Relaxed structures: Pm-3m ZrIr3(100) on P63mc InN(10-10)

4 cells of ZrIr3(100) on 3 of InN(10-10), with [011] along [0001]; the film is strained by +2.6% and −4.8% in the plane and +1.1% along its normal. The learned potential PET-MAD placed the film on the substrate, for up to three pairs of terminations. DFT then relaxed up to 6 Å on each side of the interface, with the rest of the substrate held and the rest of the film rigid, and the same atoms of each slab alone.

The interface (48 In, 36 Ir, 48 N and 12 Zr atoms), relaxed in r2SCAN+rVV10:
144
Lattice="0 5.723 0 -10.6212 0 0 0 0 48" pbc="T T F"
N -8.852 3.538 6.691
N -5.312 3.538 6.691
N -1.771 3.538 6.691
In -8.853 5.551 6.979
In -5.313 5.551 6.979
In -1.772 5.551 6.979
In -7.081 2.881 7.621
In -3.54 2.881 7.621
In 0 2.881 7.621
N -7.083 0.724 7.705
N -3.542 0.724 7.705
N -0.002 0.724 7.705
N -7.081 3.559 9.739
N -3.541 3.559 9.739
N -0.001 3.559 9.739
In -7.082 5.714 9.807
In -3.542 5.714 9.807
In -0.001 5.714 9.807
N -8.852 0.715 10.767
N -5.312 0.715 10.767
N -1.772 0.715 10.767
In -8.851 2.888 10.756
In -5.311 2.888 10.756
In -1.771 2.888 10.756
In -8.851 0.011 12.812
In -5.311 0.011 12.812
In -1.77 0.011 12.812
N -8.851 3.566 12.812
N -5.311 3.566 12.812
N -1.77 3.566 12.812
N -7.081 0.705 13.834
N -3.54 0.705 13.834
N 0 0.705 13.834
In -7.081 2.872 13.834
In -3.54 2.872 13.834
In 0 2.872 13.834
In -7.081 0.011 15.878
In -3.54 0.011 15.878
In 0 0.011 15.878
N -7.081 3.566 15.878
N -3.54 3.566 15.878
N 0 3.566 15.878
N -8.851 0.705 16.9
N -5.311 0.705 16.9
N -1.77 0.705 16.9
In -8.851 2.872 16.9
In -5.311 2.872 16.9
In -1.77 2.872 16.9
In -8.851 0.011 18.944
In -5.311 0.011 18.944
In -1.77 0.011 18.944
N -8.851 3.566 18.944
N -5.311 3.566 18.944
N -1.77 3.566 18.944
N -7.081 0.705 19.966
N -3.54 0.705 19.966
N 0 0.705 19.966
In -7.081 2.872 19.966
In -3.54 2.872 19.966
In 0 2.872 19.966
In -7.081 0.011 22.01
In -3.54 0.011 22.01
In 0 0.011 22.01
N -7.081 3.566 22.01
N -3.54 3.566 22.01
N 0 3.566 22.01
N -8.851 0.705 23.032
N -5.311 0.705 23.032
N -1.77 0.705 23.032
In -8.851 2.872 23.032
In -5.311 2.872 23.032
In -1.77 2.872 23.032
N -5.35 3.574 25.037
N -1.73 3.574 25.037
In -8.85 0.037 25.126
In -5.337 0.006 25.069
In -1.742 0.006 25.069
N -8.85 3.578 25.106
In -3.54 2.838 25.907
N -3.54 0.688 26.077
In -7.071 2.892 26.134
In -0.008 2.892 26.133
N -7.054 0.719 26.166
N -0.026 0.719 26.166
N -3.539 3.55 27.858
In -3.539 5.655 28.067
In -7.002 0.065 28.248
In -0.077 0.064 28.247
N -6.977 3.616 28.178
N -0.102 3.616 28.178
N -8.85 0.835 29.058
In -5.119 2.907 29.136
In -1.96 2.907 29.136
In -8.85 3.084 29.175
N -5.189 0.695 29.39
N -1.89 0.695 29.39
Zr -3.54 0.601 31.066
Zr -8.851 0.695 31.13
Ir -6.185 0.91 31.414
Ir -0.895 0.911 31.414
Ir -3.54 3.576 31.44
Zr -6.262 3.814 31.613
Zr -0.818 3.815 31.613
Ir -8.851 3.661 31.73
Ir -10.187 2.188 33.441
Ir -7.514 2.188 33.441
Ir -4.854 2.219 33.394
Ir -2.225 2.219 33.395
Ir -4.846 5.17 33.395
Ir -2.234 5.171 33.395
Ir -10.178 5.225 33.458
Ir -7.523 5.225 33.457
Zr -3.54 0.854 35.445
Ir -8.851 3.719 35.439
Zr -6.186 3.691 35.389
Ir -3.54 3.711 35.412
Zr -0.893 3.691 35.389
Ir -6.18 0.838 35.461
Ir -0.899 0.838 35.461
Zr -8.85 0.86 35.478
Ir -10.178 2.276 37.42
Ir -7.523 2.277 37.42
Ir -4.867 2.276 37.42
Ir -2.212 2.277 37.42
Ir -10.178 5.138 37.42
Ir -7.523 5.138 37.42
Ir -4.868 5.138 37.42
Ir -2.212 5.138 37.42
Zr -8.849 0.848 39.391
Ir -6.195 0.845 39.427
Zr -3.539 0.848 39.391
Ir -0.885 0.845 39.427
Ir -8.851 3.706 39.427
Zr -6.194 3.709 39.391
Ir -3.54 3.706 39.427
Zr -0.883 3.709 39.391
Ir -10.175 2.271 41.306
Ir -7.521 2.275 41.304
Ir -4.864 2.271 41.306
Ir -2.21 2.275 41.304
Ir -10.176 5.137 41.304
Ir -7.519 5.132 41.306
Ir -4.865 5.137 41.304
Ir -2.209 5.132 41.306

The strained slab of Pm-3m ZrIr3(100) alone (36 Ir and 12 Zr atoms), relaxed in r2SCAN+rVV10:
48
Lattice="0 5.723 0 -10.6212 0 0 0 0 23.04" pbc="T T F"
Zr -8.85 0.839 6.587
Zr -3.54 0.839 6.587
Zr -6.195 3.7 6.587
Zr -0.884 3.7 6.587
Ir -6.195 0.838 6.672
Ir -0.885 0.838 6.672
Ir -8.851 3.7 6.672
Ir -3.54 3.7 6.672
Ir -10.178 2.269 8.575
Ir -7.523 2.27 8.575
Ir -4.868 2.269 8.575
Ir -2.212 2.27 8.575
Ir -10.178 5.131 8.575
Ir -7.523 5.131 8.575
Ir -4.868 5.131 8.575
Ir -2.212 5.131 8.575
Zr -8.851 0.839 10.575
Ir -6.195 0.839 10.575
Zr -3.54 0.839 10.575
Ir -0.885 0.839 10.575
Ir -8.851 3.7 10.575
Zr -6.195 3.701 10.575
Ir -3.54 3.7 10.575
Zr -0.885 3.701 10.575
Ir -10.178 2.269 12.564
Ir -7.523 2.27 12.564
Ir -4.868 2.269 12.564
Ir -2.213 2.27 12.564
Ir -10.179 5.132 12.564
Ir -7.523 5.131 12.564
Ir -4.868 5.132 12.564
Ir -2.212 5.131 12.564
Zr -8.85 0.841 14.534
Zr -3.539 0.841 14.534
Zr -6.194 3.703 14.534
Zr -0.884 3.703 14.534
Ir -6.196 0.838 14.57
Ir -0.885 0.838 14.57
Ir -8.851 3.7 14.57
Ir -3.54 3.7 14.57
Ir -10.175 2.264 16.45
Ir -7.521 2.269 16.448
Ir -4.864 2.264 16.45
Ir -2.21 2.269 16.448
Ir -10.176 5.13 16.448
Ir -7.519 5.125 16.45
Ir -4.866 5.13 16.448
Ir -2.209 5.125 16.45

The interface (48 In, 36 Ir, 48 N and 12 Zr atoms), relaxed in r2SCAN+rVV10:
144
Lattice="0 5.723 0 -10.6212 0 0 0 0 48" pbc="T T F"
N -8.852 3.538 6.809
N -5.312 3.538 6.809
N -1.771 3.538 6.809
In -8.853 5.551 7.098
In -5.313 5.551 7.098
In -1.772 5.551 7.098
In -7.081 2.881 7.74
In -3.54 2.881 7.74
In 0 2.881 7.74
N -7.083 0.724 7.824
N -3.542 0.724 7.824
N -0.002 0.724 7.824
N -7.081 3.559 9.857
N -3.541 3.559 9.857
N -0.001 3.559 9.857
In -7.082 5.714 9.925
In -3.542 5.714 9.925
In -0.001 5.714 9.925
N -8.852 0.715 10.885
N -5.312 0.715 10.885
N -1.772 0.715 10.885
In -8.851 2.888 10.875
In -5.311 2.888 10.875
In -1.771 2.888 10.875
In -8.851 0.011 12.93
In -5.311 0.011 12.93
In -1.77 0.011 12.93
N -8.851 3.566 12.93
N -5.311 3.566 12.93
N -1.77 3.566 12.93
N -7.081 0.705 13.952
N -3.54 0.705 13.952
N 0 0.705 13.952
In -7.081 2.872 13.952
In -3.54 2.872 13.952
In 0 2.872 13.952
In -7.081 0.011 15.996
In -3.54 0.011 15.996
In 0 0.011 15.996
N -7.081 3.566 15.996
N -3.54 3.566 15.996
N 0 3.566 15.996
N -8.851 0.705 17.018
N -5.311 0.705 17.018
N -1.77 0.705 17.018
In -8.851 2.872 17.018
In -5.311 2.872 17.018
In -1.77 2.872 17.018
In -8.851 0.011 19.062
In -5.311 0.011 19.062
In -1.77 0.011 19.062
N -8.851 3.566 19.062
N -5.311 3.566 19.062
N -1.77 3.566 19.062
N -7.081 0.705 20.084
N -3.54 0.705 20.084
N 0 0.705 20.084
In -7.081 2.872 20.084
In -3.54 2.872 20.084
In 0 2.872 20.084
In -7.081 0.011 22.128
In -3.54 0.011 22.128
In 0 0.011 22.128
N -7.081 3.566 22.128
N -3.54 3.566 22.128
N 0 3.566 22.128
N -8.851 0.705 23.15
N -5.311 0.705 23.15
N -1.77 0.705 23.15
In -8.851 2.872 23.15
In -5.311 2.872 23.15
In -1.77 2.872 23.15
In -8.895 0.019 25.205
In -5.266 0.02 25.206
N -8.867 3.585 25.161
N -5.293 3.587 25.161
N -1.769 3.616 25.151
In -1.771 0.052 25.257
In -7.08 2.851 26.089
N -7.081 0.69 26.182
In -3.52 2.913 26.163
In -0.019 2.91 26.162
N -0.001 0.747 26.357
N -3.54 0.75 26.359
N -7.078 3.488 28.09
N -3.494 3.706 28.128
N -0.042 3.695 28.129
In -7.082 5.672 28.174
In -10.593 0.122 28.486
In -3.569 0.131 28.494
In -8.902 3.074 29.176
In -5.252 3.077 29.175
In -1.77 3.075 29.289
N -8.646 0.188 29.622
N -5.522 0.185 29.625
N -1.755 0.115 30.127
Ir -8.467 1.487 31.231
Ir -5.69 1.487 31.229
Ir -3.088 1.572 31.2
Ir -0.447 1.577 31.209
Ir -3.089 4.535 31.316
Ir -0.447 4.537 31.318
Ir -8.46 4.628 31.289
Ir -5.699 4.627 31.289
Ir -7.078 0.209 33.244
Ir -9.71 3.047 33.157
Zr -7.077 3.048 33.192
Ir -4.444 3.046 33.153
Zr -1.767 3.037 33.184
Zr -9.745 0.21 33.314
Zr -4.412 0.209 33.312
Ir -1.768 0.19 33.279
Ir -8.402 1.638 35.242
Ir -5.753 1.637 35.241
Ir -3.096 1.652 35.227
Ir -0.439 1.652 35.227
Ir -8.404 4.478 35.234
Ir -5.751 4.478 35.233
Ir -3.095 4.461 35.228
Ir -0.44 4.461 35.228
Zr -9.733 0.197 37.204
Ir -7.078 0.196 37.244
Zr -4.423 0.197 37.204
Ir -1.768 0.196 37.244
Ir -9.733 3.057 37.244
Zr -7.078 3.058 37.204
Ir -4.423 3.057 37.244
Zr -1.768 3.058 37.204
Ir -8.403 1.627 39.23
Ir -5.746 1.624 39.23
Ir -3.092 1.627 39.23
Ir -0.436 1.624 39.23
Ir -8.402 4.485 39.23
Ir -5.747 4.489 39.23
Ir -3.091 4.485 39.23
Ir -0.437 4.489 39.23
Ir -7.075 0.194 41.145
Ir -1.764 0.194 41.145
Ir -9.73 3.056 41.145
Ir -4.419 3.056 41.145
Zr -9.73 0.196 41.216
Zr -4.42 0.196 41.216
Zr -7.075 3.057 41.216
Zr -1.764 3.057 41.216

The strained slab of Pm-3m ZrIr3(100) alone (36 Ir and 12 Zr atoms), relaxed in r2SCAN+rVV10:
48
Lattice="0 5.723 0 -10.6212 0 0 0 0 23.04" pbc="T T F"
Ir -8.409 1.638 6.559
Ir -5.754 1.638 6.559
Ir -3.099 1.638 6.559
Ir -0.444 1.638 6.559
Ir -8.41 4.5 6.559
Ir -5.754 4.5 6.559
Ir -3.099 4.5 6.559
Ir -0.444 4.5 6.559
Zr -9.737 0.207 8.461
Ir -7.081 0.207 8.486
Zr -4.426 0.207 8.461
Ir -1.771 0.207 8.486
Ir -9.737 3.069 8.486
Zr -7.081 3.069 8.461
Ir -4.426 3.069 8.486
Zr -1.771 3.069 8.461
Ir -8.409 1.638 10.466
Ir -5.754 1.638 10.466
Ir -3.099 1.638 10.466
Ir -0.443 1.638 10.466
Ir -8.409 4.5 10.466
Ir -5.754 4.5 10.466
Ir -3.099 4.5 10.466
Ir -0.443 4.5 10.466
Zr -9.737 0.208 12.437
Zr -4.426 0.208 12.437
Zr -7.082 3.069 12.437
Zr -1.771 3.069 12.437
Ir -7.082 0.207 12.478
Ir -1.771 0.207 12.478
Ir -9.737 3.068 12.478
Ir -4.427 3.068 12.478
Ir -8.406 1.638 14.463
Ir -5.75 1.635 14.464
Ir -3.096 1.638 14.463
Ir -0.439 1.635 14.464
Ir -8.405 4.497 14.464
Ir -5.751 4.5 14.463
Ir -3.095 4.497 14.464
Ir -0.441 4.5 14.463
Zr -9.734 0.207 16.449
Ir -7.078 0.205 16.379
Zr -4.423 0.207 16.449
Ir -1.768 0.205 16.379
Ir -9.734 3.067 16.379
Zr -7.079 3.068 16.449
Ir -4.423 3.067 16.379
Zr -1.768 3.068 16.449
